Relaxed crystal structures

RbGdS2 (R-3m), relaxed in r2SCAN:
{"group": "R-3m", "cell": {"a": 4.113, "c": 22.971}, "sites": [["Rb", "3a", 0, 0, 0], ["Gd", "3b", 0, 0, 0.5], ["S", "6c", 0, 0, 0.2313]]}

TiVS2 (P-3m1), no spin, relaxed in r2SCAN:
{"group": "P-3m1", "cell": {"a": 3.23, "c": 6.215}, "sites": [["Ti", "1a", 0, 0, 0], ["V", "1b", 0, 0, 0.5], ["S", "2d", "1/3", "2/3", 0.2568]]}

ScNbS2 (P63/mmc), no spin, relaxed in r2SCAN:
{"group": "P6_3/mmc", "cell": {"a": 3.497, "c": 12.655}, "sites": [["Sc", "2a", 0, 0, 0], ["Nb", "2d", "1/3", "2/3", 0.75], ["S", "4f", "1/3", "2/3", 0.1251]]}

MgScS2 (I41/amd), no spin, relaxed in r2SCAN:
{"group": "I4_1/amd", "origin": 1, "cell": {"a": 5.206, "c": 10.451}, "sites": [["Mg", "4a", 0, 0, 0], ["Sc", "4b", 0, 0, 0.5], ["S", "8e", 0, 0, 0.2443]]}

MgFeS2 (P4/mmm), relaxed in r2SCAN:
{"group": "P4/mmm", "cell": {"a": 3.605, "c": 5.135}, "sites": [["Fe", "1a", 0, 0, 0], ["Mg", "1d", 0.5, 0.5, 0.5], ["S", "1c", 0.5, 0.5, 0], ["S", "1b", 0, 0, 0.5]]}
